Relaxed point defects in Ti7Ta5Pd16 (P4/mmm)

Each is one defect in a periodic cell, named by the atoms that it adds and removes. Nearby atoms may have rearranged, and its site needn't be the most stable one. Unless it was free, the lattice is the bulk crystal's, which may come from another functional.

One interstitial H atom (HPd64Ta20Ti28), relaxed in r2SCAN with the lattice free:
113
Lattice="-6.4954 0 0 -6.4954 6.5191 0 16.2386 -16.2977 -41.632" pbc="T T T"
H 4.877 -9.78 -40.817
Ta 8.125 -14.663 -39.928
Ta 11.372 -14.634 -39.872
Ta 8.125 -11.416 -39.928
Ta 11.372 -11.446 -39.872
Pd 6.524 -13.04 -38.516
Pd 9.725 -13.04 -38.516
Pd 6.521 -9.78 -38.52
Pd 9.729 -9.78 -38.52
Pd 4.877 -11.413 -36.929
Pd 8.125 -11.406 -36.904
Pd 8.125 -8.154 -36.904
Pd 4.877 -8.148 -36.929
Ti 6.504 -13.04 -35.533
Ti 9.746 -13.04 -35.533
Ti 3.255 -9.78 -35.531
Ti 6.499 -9.78 -35.531
Pd 8.125 -11.406 -34.181
Pd 11.372 -11.415 -34.196
Pd 8.125 -8.155 -34.181
Pd 4.877 -8.145 -34.196
Pd 3.263 -9.78 -32.586
Pd 6.491 -9.78 -32.586
Pd 0.004 -6.521 -32.585
Pd 3.254 -6.521 -32.585
Ti 4.877 -11.413 -31.219
Ti 8.125 -11.408 -31.227
Ti 1.629 -8.153 -31.227
Ti 4.877 -8.148 -31.219
Pd 3.255 -9.78 -29.862
Pd 6.499 -9.78 -29.862
Pd 0.012 -6.521 -29.862
Pd 3.246 -6.521 -29.862
Pd 8.125 -8.155 -28.256
Pd 4.877 -8.147 -28.259
Pd 1.629 -4.887 -28.256
Pd 4.877 -4.895 -28.259
Ti 3.255 -9.78 -26.909
Ti 6.499 -9.78 -26.909
Ti 0.007 -6.521 -26.91
Ti 3.252 -6.521 -26.91
Pd 1.629 -8.152 -25.528
Pd 4.877 -8.149 -25.529
Pd -1.618 -4.892 -25.529
Pd 1.629 -4.889 -25.528
Pd 0.006 -6.521 -23.92
Pd 3.252 -6.521 -23.92
Pd -3.241 -3.261 -23.92
Pd 0.004 -3.261 -23.92
Ta 1.629 -8.151 -22.517
Ta 4.877 -8.15 -22.517
Ta -1.618 -4.891 -22.517
Ta 1.629 -4.891 -22.517
Ta 0.005 -6.521 -20.817
Ta 3.253 -6.521 -20.817
Ta -3.242 -3.261 -20.818
Ta 0.006 -3.261 -20.818
Ta -1.618 -4.89 -19.118
Ta 1.629 -4.892 -19.118
Ta -4.866 -1.631 -19.118
Ta -1.618 -1.632 -19.118
Pd 0.004 -6.521 -17.715
Pd 3.255 -6.521 -17.715
Pd -3.244 -3.261 -17.715
Pd 0.007 -3.261 -17.715
Pd -1.618 -4.889 -16.106
Pd 1.629 -4.894 -16.106
Pd -4.866 -1.629 -16.106
Pd -1.618 -1.634 -16.106
Ti -3.245 -3.261 -14.725
Ti 0.008 -3.261 -14.725
Ti -6.493 -0.002 -14.725
Ti -3.239 -0.002 -14.725
Pd -1.618 -4.883 -13.378
Pd 1.629 -4.899 -13.378
Pd -4.866 -1.623 -13.378
Pd -1.618 -1.64 -13.378
Pd 0.014 -3.261 -11.774
Pd 3.244 -3.261 -11.774
Pd -3.233 -0.002 -11.774
Pd -0.004 -0.002 -11.774
Ti -4.866 -1.626 -10.413
Ti -1.618 -1.637 -10.413
Ti -8.114 1.634 -10.413
Ti -4.866 1.622 -10.413
Pd 0.02 -3.261 -9.05
Pd 3.239 -3.261 -9.05
Pd -3.229 -0.002 -9.049
Pd -0.007 -0.002 -9.049
Pd -4.866 -1.618 -7.446
Pd -1.618 -1.646 -7.447
Pd -8.114 1.642 -7.447
Pd -4.866 1.615 -7.446
Ti -3.235 -0.002 -6.104
Ti -0.002 -0.002 -6.104
Ti -6.482 3.258 -6.102
Ti -3.25 3.258 -6.102
Pd -4.866 -1.615 -4.717
Pd -1.618 -1.645 -4.718
Pd -8.114 1.642 -4.718
Pd -4.866 1.612 -4.717
Pd -3.231 -0.002 -3.11
Pd -0.006 -0.002 -3.11
Pd -6.474 3.258 -3.112
Pd -3.259 3.258 -3.112
Ta -8.114 1.643 -1.73
Ta -4.866 1.624 -1.734
Ta -11.362 4.892 -1.734
Ta -8.114 4.873 -1.73
Ti -3.176 -0.002 -0.031
Ti -0.061 -0.002 -0.031
Ti -6.464 3.258 -0.003
Ti -3.268 3.258 -0.003
